Relaxed structures from a DFT study of these cases:
- a Si dangling bond (backed by three Si, a centre of the Pb family) with added H near the interface of SiO2 on Si0.75Ge0.25(110) strained to Si
- a Si dangling bond (backed by three Si, a centre of the Pb family) near the interface of SiO2 on Si0.75Ge0.25(110) strained to Si

They can include metastable forms and reference structures, such as a clean host or a free molecule. Learned potentials proposed many of the starting structures, and made any amorphous part.

A periodic cell (Ge24H7O73Si128, charge +1), relaxed in r2SCAN:
232
Lattice="10.8886 0 0 0 11.5491 0 -0.1192 0.8476 31.2664" pbc="T T T"
Si 1.509 4.101 0.529
Si 1.496 0.327 0.595
Si 7.935 2.162 0.614
Si 7.969 6.078 0.618
Si 1.466 7.904 0.622
Si 2.865 6.038 0.656
Si 2.728 9.885 0.678
Si 6.635 0.218 0.836
Si 2.901 2.207 0.754
Si 6.683 4.136 0.816
Si 6.713 8.039 0.827
Si 8.077 9.938 0.785
Si 9.5 2.204 2.435
Si 0.025 4.119 2.443
Si 0.008 0.303 2.485
Si 9.499 6.026 2.45
Ge 0.019 7.951 2.539
Si 9.543 9.927 2.599
Si 4.028 6.052 2.691
Si 3.988 9.912 2.669
Si 5.345 0.253 2.764
Si 4.043 2.187 2.771
Ge 5.405 4.123 2.79
Ge 5.394 7.997 2.779
Si 8.167 2.192 4.441
Si 1.232 0.275 4.524
Si 1.287 4.159 4.479
Si 8.203 6.046 4.477
Si 6.779 0.299 4.596
Ge 2.619 2.191 4.634
Si 6.863 4.128 4.634
Si 2.672 6.041 4.582
Si 1.304 7.946 4.568
Ge 2.643 9.904 4.612
Ge 8.177 9.912 4.573
Si 6.824 7.953 4.653
Si 9.495 6.09 6.449
Si 10.849 0.246 6.497
Ge 9.458 2.176 6.465
Ge -0.019 4.146 6.483
Si 5.478 4.123 6.528
Si 4.098 6.031 6.472
Si 5.431 7.971 6.548
Si 10.851 7.992 6.492
Si 4.079 9.902 6.536
Si 9.498 9.9 6.549
Si 5.474 0.242 6.554
Ge 4.073 2.203 6.59
Ge 8.09 6.049 8.387
Ge 2.727 6.074 8.419
Si 1.358 8.04 8.368
Ge 1.343 0.293 8.458
Si 6.801 0.251 8.499
Si 2.699 2.244 8.533
Si 8.129 2.173 8.465
Si 1.319 4.146 8.477
Si 6.749 4.092 8.483
Si 6.725 8 8.509
Si 8.174 9.849 8.497
Si 2.747 9.904 8.482
Si 9.486 2.151 10.39
Si -0.035 4.068 10.41
Ge 9.428 6 10.397
Si 4.029 6.111 10.43
H 1.152 6.482 10.431
Si 0.211 7.721 10.437
Si 9.539 9.845 10.418
Si -0.014 11.763 10.439
Ge 5.408 11.801 10.445
Si 4.005 2.207 10.468
Ge 5.396 4.132 10.459
Si 5.424 7.979 10.477
Si 4.023 9.862 10.469
Si 8.137 2.178 12.319
Si 2.676 2.207 12.398
Si 1.306 4.135 12.354
Si 6.755 4.084 12.424
Ge 8.1 6.042 12.417
Ge 2.689 6.084 12.41
Si 6.72 7.988 12.449
Si 2.719 9.926 12.439
Ge 8.188 9.854 12.388
Si 1.345 11.825 12.373
Si 6.784 11.824 12.393
Si 1.332 8.057 12.515
Si 4.055 2.166 14.31
Ge 9.512 2.222 14.264
Si 0.009 4.15 14.308
Si 9.527 6.064 14.322
Si 5.434 11.812 14.331
Si 5.435 4.051 14.366
Ge 4.121 6.052 14.367
Si -0.04 7.991 14.412
Si 5.426 8.03 14.419
Si 4.033 9.92 14.415
Si 9.475 9.875 14.406
Ge 0.014 11.783 14.361
Si 1.457 4.096 16.166
Ge 8.08 6.053 16.213
Si 2.781 2.16 16.277
Ge 8.211 2.191 16.293
Si 6.748 4.085 16.299
Si 2.731 6.028 16.286
Si 8.072 9.916 16.287
Si 6.753 11.838 16.274
Ge 1.31 7.972 16.407
Si 6.696 8.021 16.406
Si 2.708 9.926 16.398
Si 1.346 11.85 16.353
Si 0.195 4.195 18.092
Si 9.52 5.941 18.074
Si 4.106 2.182 18.237
Si 9.672 2.325 18.205
Si 4.031 5.993 18.23
Si 9.411 9.969 18.194
Si 5.45 11.803 18.232
Si 5.439 4.109 18.267
Si 10.665 7.973 18.287
Si -0.033 11.809 18.288
Si 5.291 7.946 18.382
Si 4.007 9.976 18.4
H 3.168 2.167 19.399
O 8.617 2.753 19.396
O 8.59 5.503 19.366
O 1.054 4.346 19.503
O 6.448 11.745 19.539
O 6.38 4.107 19.626
O 3.095 6.011 19.581
O 8.523 10.1 19.578
O 0.866 11.579 19.645
O 6.109 7.681 19.805
O 3.134 10.268 19.775
Si 7.962 4.129 19.961
Si 1.914 5.346 20.456
Si 7.427 10.869 20.481
Si 0.278 7.93 20.573
Si 1.785 10.65 20.608
O 1.002 6.547 21.039
O 1.088 9.256 21.032
H 9.842 7.975 21.219
Si 6.11 8.199 21.336
O 6.636 9.731 21.313
O 8.29 4.133 21.513
O 8.098 11.903 21.521
O 2.522 4.516 21.683
O 4.626 8.221 21.998
O 1.992 11.475 21.966
O 6.995 7.224 22.298
O 3.137 2.112 22.601
O 4.98 4.005 22.589
Si 3.387 3.702 22.753
Si 7.722 0.851 23.016
O 6.631 2.033 23.012
Si 8.752 4.615 22.966
O 9.201 6.179 23.022
Si 2.119 0.994 23.173
O 10.002 3.739 23.462
Si 8.109 7.289 23.492
O 0.742 1.709 23.639
Si 6.109 3.431 23.617
Si 4.447 8.346 23.607
O 8.422 8.883 23.664
O 9.064 1.292 23.77
O 7.398 4.387 23.847
O 7.037 11.184 23.797
O 3.2 9.282 23.979
Si 10.243 2.305 24.18
O 4.136 6.87 24.216
O 5.821 8.945 24.237
O 2.956 4.072 24.279
Si 7.232 9.727 24.417
O 2.709 11.786 24.48
H 0.355 9.243 24.831
O 0.786 10.101 24.822
Si 2.386 10.274 24.972
O 5.362 3.282 25.057
O 7.827 6.863 25.05
Si 3.916 3.813 25.57
O 10.15 2.543 25.788
Si 3.627 6.706 25.751
O 2.022 6.962 25.845
O 7.584 9.928 25.982
O 10.302 7.168 26.104
O 9.088 4.893 26.327
O 4.025 5.246 26.325
Si 8.824 6.488 26.275
H 6.678 0.724 26.489
O 3.273 2.698 26.527
O 2.854 10.02 26.508
O 4.386 7.859 26.581
Si 9.474 3.448 26.945
Si 0.816 7.041 26.914
Si 6.762 10.906 26.999
O 5.296 10.3 27.198
Si 4.068 9.284 27.281
O 8.132 2.809 27.605
O 8.159 7.049 27.634
O 1.375 1.32 27.781
Si 2.651 2.291 27.945
O 0.88 5.768 27.882
O 1.016 8.316 27.875
O 10.474 3.592 28.215
O 7.471 10.893 28.455
O 9.863 12.043 28.537
O 2.175 3.636 28.725
O 9.682 9.439 28.697
Si 0.792 4.472 28.817
O 3.848 8.889 28.842
O 3.734 1.49 28.85
O 7.385 4.961 28.923
Si 0.537 12.136 28.945
Si 7.458 3.361 28.97
Si 7.436 6.56 28.982
Si 0.358 9.194 29.039
O 5.935 2.844 29.063
O 5.931 7.159 29.073
O 1.11 10.628 29.123
Si 8.934 10.825 29.081
Si 4.768 7.993 29.834
Si 4.807 2.07 29.906
O 8.312 2.914 30.292
O 8.325 6.991 30.286
O 0.656 1.344 30.379
O 0.544 4.878 30.367
O 0.48 8.516 30.503
O 3.791 6.976 30.64
O 8.876 10.914 30.693
O 5.521 0.908 30.776
H 3.563 10.752 30.813
O 4.015 3.061 30.915
O 5.507 9.005 30.858
H 5.586 5.033 30.971

A periodic cell (Ge24H7O73Si128, net moment 1 μB), relaxed in r2SCAN:
232
Lattice="10.8886 0 0 0 11.5491 0 -0.1192 0.8476 31.2664" pbc="T T T"
Si 1.523 4.104 0.537
Si 1.511 0.325 0.603
Si 7.951 2.165 0.616
Si 7.979 6.08 0.621
Si 1.484 7.904 0.603
Si 2.882 6.04 0.662
Si 2.749 9.887 0.673
Si 6.648 0.222 0.834
Si 2.912 2.209 0.762
Si 6.697 4.136 0.821
Si 6.725 8.038 0.833
Si 8.087 9.939 0.793
Si 9.524 2.207 2.429
Si 0.038 4.128 2.443
Si 9.513 6.03 2.447
Si 0.025 0.306 2.489
Ge 0.032 7.959 2.5
Si 9.558 9.929 2.602
Si 4.046 6.049 2.696
Si 4.006 9.913 2.667
Si 5.366 0.255 2.764
Si 4.058 2.185 2.777
Ge 5.419 4.123 2.795
Ge 5.409 8 2.784
Si 8.197 2.196 4.435
Si 1.251 0.276 4.529
Si 1.3 4.163 4.477
Si 8.217 6.047 4.479
Si 1.315 7.949 4.529
Si 6.815 0.304 4.59
Ge 2.628 2.203 4.638
Si 6.887 4.121 4.632
Si 2.682 6.049 4.583
Ge 2.66 9.909 4.609
Ge 8.202 9.908 4.588
Si 6.842 7.95 4.66
Si 10.859 7.983 6.432
Si 10.859 0.249 6.497
Si 5.495 0.276 6.531
Ge 9.472 2.172 6.473
Si 5.508 4.129 6.53
Ge -0.012 4.151 6.481
Si 4.125 6.022 6.465
Si 9.503 6.085 6.458
Si 4.127 9.923 6.516
Ge 4.087 2.21 6.587
Si 5.448 7.973 6.555
Si 9.519 9.896 6.575
Si 1.589 7.995 8.079
Ge 2.778 5.998 8.428
Ge 8.129 6.07 8.424
Si 2.801 9.922 8.447
Ge 1.337 0.264 8.468
Si 6.794 0.266 8.488
Si 2.698 2.22 8.529
Si 8.129 2.192 8.468
Si 1.326 4.108 8.476
Si 6.778 4.106 8.494
Si 6.745 8.007 8.522
Si 8.149 9.892 8.498
H 0.731 8.019 9.487
Si 9.483 2.185 10.4
Si -0.013 4.084 10.419
Ge 9.477 6.014 10.449
Si 4.062 6.092 10.435
Si -0.037 11.815 10.447
Ge 5.392 11.812 10.445
Si 3.998 2.2 10.469
Ge 5.404 4.125 10.462
Si 5.423 7.987 10.479
Si 4.019 9.855 10.469
Si 9.446 9.942 10.466
Si 10.667 8.012 10.801
Si 8.113 2.191 12.332
Si 2.666 2.185 12.406
Si 1.304 4.099 12.368
Si 6.738 4.076 12.443
Ge 8.082 6.03 12.433
Ge 2.659 6.062 12.364
Si 6.719 7.991 12.45
Si 2.691 9.901 12.427
Ge 8.107 9.921 12.433
Si 1.328 11.805 12.376
Si 6.728 11.853 12.428
Si 1.298 8.018 12.54
Si 4.015 2.171 14.338
Ge 9.498 2.215 14.267
Si -0.011 4.149 14.315
Si 9.508 6.059 14.338
Si 5.39 4.062 14.365
Ge 4.074 6.063 14.353
Si -0.051 7.978 14.448
Si 5.4 8.031 14.409
Si 4.007 9.919 14.407
Si 9.464 9.867 14.402
Ge -0.005 11.78 14.367
Si 5.382 11.834 14.354
Si 1.426 4.101 16.183
Ge 8.057 6.049 16.228
Si 2.739 2.167 16.294
Ge 8.184 2.194 16.29
Si 6.715 4.087 16.297
Si 2.703 6.034 16.293
Si 8.058 9.91 16.285
Si 6.735 11.83 16.277
Ge 1.283 7.97 16.446
Si 6.673 8.017 16.4
Si 2.687 9.921 16.399
Si 1.324 11.843 16.361
Si 0.164 4.198 18.105
Si 9.489 5.94 18.093
Si 4.083 2.177 18.24
Si 9.645 2.323 18.206
Si 4.014 5.993 18.229
Si 9.387 9.963 18.198
Si 5.434 11.802 18.234
Si 5.413 4.105 18.269
Si 10.639 7.97 18.318
Si -0.059 11.805 18.289
Si 5.275 7.947 18.377
Si 3.99 9.974 18.394
H 3.163 2.16 19.418
O 8.593 2.746 19.406
O 8.561 5.501 19.39
O 1.027 4.346 19.52
O 6.352 4.097 19.634
O 3.073 6.014 19.58
O 8.495 10.097 19.583
O 6.418 11.748 19.557
O 0.837 11.573 19.653
O 6.097 7.686 19.804
O 3.115 10.267 19.773
Si 7.933 4.12 19.966
Si 1.897 5.349 20.458
Si 7.405 10.87 20.484
Si 0.26 7.929 20.594
Si 1.768 10.647 20.605
O 1.08 9.255 21.048
O 0.992 6.547 21.06
H 9.839 7.98 21.269
Si 6.098 8.2 21.333
O 6.622 9.732 21.328
O 8.258 4.117 21.523
O 8.086 11.899 21.526
O 2.518 4.518 21.684
O 4.616 8.219 22.002
O 1.985 11.477 21.962
O 6.982 7.223 22.299
O 3.133 2.114 22.604
O 4.977 4.005 22.593
Si 3.381 3.705 22.751
Si 7.716 0.847 23.019
O 6.623 2.027 23.019
Si 8.738 4.607 22.965
O 9.187 6.17 23.018
Si 2.114 0.993 23.168
O 9.994 3.735 23.456
Si 8.101 7.285 23.486
O 0.737 1.707 23.639
Si 6.103 3.427 23.621
Si 4.444 8.344 23.609
O 8.417 8.879 23.659
O 9.058 1.29 23.773
O 7.034 11.183 23.807
O 7.392 4.38 23.86
O 3.196 9.277 23.987
Si 10.238 2.304 24.179
O 4.139 6.866 24.218
O 5.817 8.944 24.242
O 2.953 4.075 24.279
Si 7.23 9.722 24.418
O 2.707 11.785 24.475
H 0.357 9.244 24.848
O 0.787 10.101 24.837
O 7.823 6.863 25.048
Si 2.389 10.276 24.977
O 5.356 3.275 25.059
Si 3.911 3.811 25.569
Si 3.625 6.701 25.749
O 10.151 2.546 25.786
O 2.018 6.946 25.832
O 7.592 9.919 25.982
O 10.302 7.168 26.09
O 9.089 4.895 26.321
O 4.026 5.243 26.326
Si 8.823 6.489 26.271
O 3.267 2.695 26.523
O 2.868 10.033 26.511
H 6.689 12.263 26.493
O 4.375 7.856 26.582
Si 9.477 3.453 26.945
Si 0.815 7.044 26.903
Si 6.774 10.896 27.003
O 5.309 10.287 27.199
Si 4.073 9.282 27.286
O 8.137 2.812 27.603
O 8.167 7.054 27.63
O 1.373 1.334 27.784
O 1.025 8.337 27.835
Si 2.652 2.3 27.948
O 0.872 5.787 27.892
O 10.481 3.604 28.21
O 7.484 10.883 28.456
O 9.868 12.045 28.543
O 2.181 3.654 28.713
O 9.699 9.441 28.689
O 3.738 1.5 28.848
Si 0.796 4.484 28.821
O 3.854 8.888 28.846
O 7.391 4.965 28.907
Si 7.461 3.366 28.969
Si 7.445 6.564 28.982
Si 0.378 9.199 29.02
Si 0.542 12.143 28.951
O 5.937 2.853 29.053
O 5.94 7.167 29.064
O 1.124 10.636 29.107
Si 8.946 10.821 29.088
Si 4.78 7.995 29.84
Si 4.813 2.079 29.907
O 8.317 2.919 30.285
O 8.334 6.989 30.283
O 0.667 1.346 30.383
O 0.554 4.88 30.371
O 0.523 8.502 30.467
O 3.809 6.972 30.64
O 8.889 10.902 30.696
O 5.536 0.918 30.768
H 3.578 10.762 30.804
O 4.02 3.068 30.912
O 5.523 9.008 30.856
H 5.605 5.03 30.969

A periodic cell (Ge24H7O73Si128, charge -1), relaxed in r2SCAN:
232
Lattice="10.8886 0 0 0 11.5491 0 -0.1192 0.8476 31.2664" pbc="T T T"
Si 1.489 0.325 0.618
Si 7.932 2.164 0.636
Si 1.506 4.103 0.552
Si 7.966 6.082 0.636
Si 2.86 6.044 0.679
Si 1.461 7.907 0.65
Si 2.727 9.887 0.714
Si 2.894 2.206 0.775
Si 6.681 4.138 0.836
Si 6.71 8.04 0.847
Si 8.073 9.939 0.807
Si 6.629 0.218 0.854
Si 0.003 0.304 2.5
Si 9.494 2.204 2.455
Si 0.015 4.125 2.458
Si 9.492 6.031 2.467
Ge 0.014 7.957 2.563
Si 9.534 9.928 2.623
Si 4.027 6.055 2.709
Si 3.977 9.909 2.711
Si 5.345 0.247 2.785
Si 4.04 2.181 2.788
Ge 5.393 4.125 2.804
Ge 5.393 8.004 2.797
Si 1.243 0.263 4.53
Si 8.148 2.193 4.459
Si 1.288 4.162 4.488
Si 8.183 6.048 4.489
Si 6.771 0.289 4.63
Ge 2.61 2.197 4.648
Si 6.851 4.129 4.645
Si 2.667 6.052 4.6
Si 1.305 7.955 4.593
Ge 8.176 9.905 4.606
Si 6.805 7.954 4.689
Ge 2.663 9.905 4.678
Si 10.841 0.257 6.483
Ge 9.458 2.178 6.468
Si 5.473 4.147 6.545
Ge -0.021 4.153 6.491
Si 4.095 6.05 6.492
Si 9.482 6.079 6.454
Si 10.85 7.962 6.513
Si 5.426 0.223 6.564
Ge 4.087 2.206 6.586
Si 5.395 8.016 6.578
Si 9.515 9.889 6.577
Si 3.985 9.91 6.702
Ge 1.312 0.319 8.441
Ge 8.131 6.062 8.429
Si 1.31 7.927 8.428
Si 6.793 0.271 8.47
Si 2.703 2.228 8.517
Si 8.125 2.194 8.463
Si 1.334 4.104 8.483
Si 6.777 4.106 8.484
Ge 2.725 6.029 8.452
Si 6.75 8.001 8.508
Si 8.141 9.898 8.494
Si 2.536 9.866 8.78
H 1.52 9.815 10.173
Si -0.036 0.285 10.424
Si 9.486 2.199 10.397
Si -0.026 4.104 10.407
Si 4.079 6.092 10.421
Ge 9.562 6.107 10.405
Si 0.062 8.069 10.41
Si 9.518 9.914 10.4
Ge 5.437 11.822 10.443
Si 4.015 2.195 10.457
Ge 5.413 4.125 10.451
Si 5.461 7.979 10.479
Si 4.099 9.864 10.512
Si 8.135 2.203 12.326
Si 1.323 4.102 12.34
Ge 2.679 6.066 12.349
Si 1.354 11.799 12.339
Si 2.68 2.185 12.39
Si 6.778 4.097 12.413
Ge 8.144 6.043 12.382
Si 1.323 8.028 12.4
Si 6.76 7.982 12.442
Si 2.727 9.902 12.421
Ge 8.168 9.897 12.376
Si 6.791 11.842 12.407
Si 4.06 2.172 14.3
Ge 9.533 2.221 14.251
Si 5.426 4.075 14.332
Si 0.021 4.156 14.294
Ge 4.106 6.071 14.33
Si 9.539 6.062 14.307
Si -0.016 7.978 14.347
Ge 0.031 11.784 14.335
Si 5.426 11.827 14.326
Si 5.433 8.039 14.397
Si 4.034 9.925 14.403
Si 9.498 9.866 14.365
Si 1.466 4.101 16.155
Ge 8.091 6.054 16.203
Si 2.783 2.167 16.26
Ge 8.214 2.196 16.272
Si 6.749 4.092 16.265
Si 2.736 6.039 16.266
Si 8.092 9.91 16.256
Si 1.357 11.848 16.334
Si 6.767 11.83 16.255
Ge 1.313 7.976 16.363
Si 6.704 8.019 16.387
Si 2.72 9.925 16.391
Si 0.198 4.194 18.072
Si 9.526 5.939 18.061
Si 4.12 2.181 18.211
Si 9.675 2.326 18.183
Si 5.451 4.11 18.233
Si 4.043 5.992 18.203
Si 9.417 9.971 18.17
Si 5.462 11.799 18.211
Si 10.672 7.975 18.252
Si -0.025 11.812 18.262
Si 5.3 7.948 18.363
Si 4.01 9.976 18.388
H 3.202 2.171 19.391
O 8.641 2.752 19.404
O 8.614 5.505 19.377
O 1.053 4.339 19.496
O 6.439 11.742 19.544
O 6.393 4.107 19.6
O 3.116 5.992 19.569
O 8.53 10.105 19.565
O 0.866 11.584 19.634
O 6.111 7.675 19.8
O 3.147 10.277 19.78
Si 7.971 4.128 19.942
Si 1.92 5.344 20.43
Si 0.287 7.928 20.53
Si 7.431 10.865 20.464
Si 1.785 10.65 20.588
O 1.02 6.553 21.017
O 1.088 9.256 21.014
H 9.857 7.963 21.193
Si 6.116 8.196 21.323
O 6.654 9.723 21.313
O 8.262 4.129 21.509
O 8.096 11.895 21.52
O 2.515 4.519 21.677
O 4.635 8.224 21.999
O 1.976 11.469 21.962
O 6.991 7.22 22.301
O 3.119 2.11 22.6
O 4.97 3.994 22.585
Si 3.374 3.7 22.742
Si 7.714 0.84 23.01
O 6.621 2.021 23.015
Si 8.736 4.606 22.955
O 9.195 6.167 23.023
Si 2.103 0.986 23.164
O 9.985 3.727 23.455
Si 8.108 7.282 23.489
O 0.727 1.699 23.644
Si 6.099 3.423 23.612
Si 4.453 8.343 23.605
O 8.426 8.875 23.664
O 9.05 1.281 23.778
O 7.387 4.379 23.847
O 7.029 11.174 23.794
O 3.21 9.284 23.98
Si 10.227 2.298 24.183
O 4.128 6.868 24.215
O 5.826 8.933 24.248
O 2.947 4.07 24.271
Si 7.235 9.719 24.416
O 2.699 11.783 24.475
H 0.37 9.221 24.836
O 0.791 10.083 24.826
Si 2.391 10.27 24.973
O 5.35 3.276 25.052
O 7.827 6.859 25.051
Si 3.903 3.808 25.564
Si 3.616 6.705 25.749
O 10.135 2.544 25.789
O 2.012 6.963 25.845
O 7.598 9.926 25.977
O 10.295 7.168 26.111
O 9.083 4.893 26.333
O 4.012 5.242 26.318
Si 8.816 6.487 26.284
O 3.261 2.692 26.519
O 2.864 10.022 26.507
H 6.685 12.264 26.487
O 4.378 7.853 26.58
Si 0.809 7.042 26.923
Si 9.467 3.447 26.957
Si 6.774 10.897 27
O 5.308 10.285 27.183
Si 4.074 9.279 27.286
O 8.128 2.808 27.616
O 8.146 7.052 27.637
O 1.372 1.321 27.784
Si 2.65 2.289 27.948
O 0.874 5.763 27.88
O 1.014 8.315 27.88
O 10.476 3.592 28.216
O 7.48 10.886 28.452
O 9.865 12.039 28.545
O 2.177 3.642 28.711
O 9.687 9.439 28.703
O 3.74 1.492 28.842
Si 0.793 4.472 28.828
O 3.854 8.891 28.844
O 7.382 4.962 28.907
Si 7.449 3.363 28.985
Si 7.427 6.56 28.994
Si 0.54 12.135 28.957
O 5.924 2.852 29.063
O 5.92 7.157 29.072
Si 0.363 9.194 29.053
O 1.117 10.627 29.112
Si 8.937 10.822 29.098
Si 4.801 2.074 29.918
Si 4.766 7.995 29.852
O 8.303 2.918 30.3
O 8.317 6.988 30.29
O 0.665 1.343 30.383
O 0.551 4.879 30.371
O 0.487 8.522 30.512
O 3.78 6.984 30.646
O 8.87 10.912 30.702
O 5.524 0.916 30.778
H 3.552 10.754 30.838
O 3.993 3.062 30.91
O 5.515 9.007 30.859
H 5.598 5.032 30.975

A periodic cell (Ge24H7O73Si128, charge +1), relaxed in r2SCAN:
232
Lattice="10.8886 0 0 0 11.5491 0 -0.1192 0.8476 31.2664" pbc="T T T"
Si 1.516 4.101 0.526
Si 1.501 0.326 0.595
Si 7.941 2.162 0.611
Si 7.972 6.079 0.616
Si 1.476 7.903 0.619
Si 2.872 6.038 0.656
Si 2.736 9.886 0.673
Si 6.641 0.217 0.832
Si 2.906 2.207 0.752
Si 6.69 4.135 0.816
Si 6.72 8.037 0.826
Si 8.081 9.937 0.787
Si 9.508 2.205 2.43
Si 0.029 4.123 2.436
Si 9.504 6.025 2.447
Si 0.015 0.306 2.484
Ge 0.02 7.955 2.529
Si 9.549 9.93 2.602
Si 4.039 6.049 2.69
Si 3.999 9.91 2.663
Si 5.356 0.252 2.762
Si 4.051 2.183 2.77
Ge 5.41 4.122 2.79
Ge 5.402 7.998 2.778
Si 8.178 2.196 4.436
Si 1.243 0.276 4.522
Si 1.29 4.157 4.471
Si 8.206 6.043 4.474
Si 6.799 0.299 4.591
Ge 2.621 2.201 4.629
Si 6.868 4.123 4.633
Si 2.675 6.042 4.578
Si 1.316 7.947 4.553
Ge 2.654 9.912 4.605
Ge 8.19 9.907 4.583
Si 6.834 7.948 4.652
Si 5.481 0.278 6.536
Si 10.855 0.254 6.489
Ge 9.459 2.171 6.467
Ge -0.016 4.142 6.475
Si 5.492 4.129 6.534
Si 4.116 6.028 6.459
Si 9.493 6.07 6.452
Si 5.446 7.974 6.55
Si 10.831 7.982 6.461
Si 4.118 9.918 6.511
Ge 4.073 2.21 6.58
Si 9.508 9.908 6.57
Si 1.56 7.991 8.144
Ge 2.777 5.988 8.442
Ge 8.113 6.069 8.408
Ge 1.33 0.273 8.459
Si 6.784 0.271 8.487
Si 2.703 2.221 8.53
Si 8.126 2.192 8.463
Si 1.319 4.099 8.469
Si 6.769 4.102 8.491
Si 6.738 8.008 8.518
Si 2.8 9.935 8.463
Si 8.134 9.897 8.486
H 0.813 8.026 9.555
Si 9.481 2.188 10.394
Si -0.004 4.079 10.42
Ge 9.478 6.003 10.42
Si 4.071 6.093 10.441
Si 9.448 9.962 10.437
Si -0.026 11.828 10.447
Ge 5.397 11.817 10.449
Si 4 2.203 10.472
Ge 5.41 4.125 10.464
Si 5.429 7.988 10.48
Si 4.029 9.857 10.477
Si 10.665 8.017 10.769
Si 8.127 2.192 12.332
Si 2.674 2.189 12.409
Si 1.306 4.098 12.373
Si 6.754 4.08 12.435
Ge 8.097 6.041 12.431
Ge 2.665 6.055 12.365
Si 2.696 9.912 12.429
Ge 8.125 9.91 12.432
Si 1.331 11.813 12.38
Si 6.748 11.849 12.421
Si 1.313 8.019 12.53
Si 6.723 7.992 12.45
Si 4.034 2.173 14.331
Ge 9.502 2.219 14.272
Si -0.005 4.15 14.32
Si 9.513 6.057 14.342
Si 5.4 11.832 14.348
Si 5.406 4.068 14.36
Ge 4.085 6.066 14.351
Si -0.053 7.979 14.445
Si 5.41 8.034 14.412
Si 4.017 9.922 14.407
Si 9.472 9.873 14.408
Ge 0.003 11.787 14.371
Si 1.438 4.1 16.182
Ge 8.06 6.051 16.23
Si 2.758 2.168 16.29
Ge 8.188 2.196 16.294
Si 6.72 4.09 16.299
Si 2.714 6.033 16.288
Si 8.062 9.913 16.288
Si 6.74 11.833 16.277
Ge 1.297 7.971 16.433
Si 6.679 8.02 16.404
Si 2.697 9.925 16.399
Si 1.336 11.849 16.362
Si 0.174 4.198 18.105
Si 9.501 5.942 18.089
Si 4.091 2.179 18.244
Si 9.653 2.327 18.209
Si 4.02 5.995 18.23
Si 9.396 9.968 18.198
Si 5.44 11.803 18.237
Si 5.419 4.108 18.274
Si 10.648 7.974 18.305
Si -0.05 11.809 18.292
Si 5.281 7.947 18.384
Si 3.997 9.975 18.399
H 3.161 2.161 19.413
O 8.599 2.752 19.402
O 8.569 5.505 19.38
O 1.036 4.343 19.516
O 6.432 11.748 19.548
O 6.362 4.104 19.632
O 3.069 6.019 19.569
O 8.506 10.1 19.58
O 0.847 11.576 19.65
O 6.102 7.683 19.805
O 3.118 10.268 19.77
Si 7.943 4.127 19.969
Si 1.902 5.348 20.459
Si 7.414 10.871 20.486
Si 0.268 7.929 20.588
Si 1.774 10.65 20.609
O 1.082 9.256 21.041
O 0.994 6.546 21.052
H 9.835 7.978 21.238
Si 6.103 8.198 21.337
O 6.626 9.731 21.319
O 8.272 4.126 21.521
O 8.09 11.902 21.525
O 2.529 4.52 21.679
O 4.62 8.217 22
O 1.99 11.478 21.964
O 6.99 7.223 22.297
O 3.136 2.114 22.6
O 4.981 4.005 22.594
Si 3.387 3.704 22.753
Si 7.72 0.849 23.022
O 6.629 2.031 23.02
Si 8.745 4.611 22.97
O 9.195 6.175 23.021
Si 2.119 0.995 23.172
O 9.999 3.736 23.459
Si 8.106 7.287 23.491
O 0.742 1.708 23.639
Si 6.107 3.43 23.624
Si 4.444 8.344 23.609
O 8.42 8.881 23.663
O 9.063 1.289 23.773
O 7.036 11.183 23.803
O 7.397 4.384 23.858
O 3.197 9.28 23.982
Si 10.242 2.303 24.18
O 4.136 6.867 24.219
O 5.819 8.943 24.238
O 2.954 4.074 24.278
Si 7.23 9.724 24.419
O 2.71 11.786 24.478
H 0.356 9.244 24.834
O 0.786 10.102 24.828
Si 2.386 10.275 24.974
O 5.358 3.28 25.062
O 7.827 6.863 25.05
Si 3.911 3.813 25.57
O 10.153 2.543 25.787
Si 3.626 6.705 25.752
O 2.021 6.963 25.842
O 7.585 9.922 25.985
O 10.303 7.17 26.103
O 9.092 4.894 26.325
O 4.02 5.245 26.328
Si 8.825 6.489 26.273
H 6.686 0.72 26.494
O 3.267 2.697 26.525
O 2.857 10.023 26.51
O 4.384 7.858 26.583
Si 9.477 3.449 26.944
Si 0.816 7.042 26.912
Si 6.766 10.901 27.002
O 5.298 10.298 27.199
Si 4.07 9.284 27.282
O 8.134 2.81 27.601
O 8.162 7.049 27.633
O 1.374 1.32 27.783
Si 2.65 2.291 27.946
O 0.88 5.767 27.879
O 1.02 8.315 27.874
O 10.475 3.593 28.215
O 7.473 10.884 28.459
O 9.863 12.04 28.539
O 2.176 3.636 28.725
O 9.687 9.435 28.697
O 3.735 1.49 28.848
Si 0.794 4.473 28.816
O 3.851 8.889 28.845
O 7.385 4.96 28.92
Si 0.537 12.135 28.947
Si 7.459 3.361 28.967
Si 7.44 6.56 28.981
Si 0.362 9.192 29.039
O 5.937 2.843 29.058
O 5.937 7.163 29.073
O 1.113 10.628 29.124
Si 8.937 10.819 29.084
Si 4.773 7.996 29.835
Si 4.81 2.07 29.903
O 8.314 2.913 30.287
O 8.332 6.986 30.284
O 0.657 1.343 30.381
O 0.549 4.881 30.366
O 0.486 8.515 30.503
O 3.8 6.975 30.642
O 8.884 10.907 30.696
O 5.526 0.909 30.773
H 3.569 10.752 30.808
O 4.019 3.061 30.913
O 5.511 9.008 30.86
H 5.59 5.034 30.973
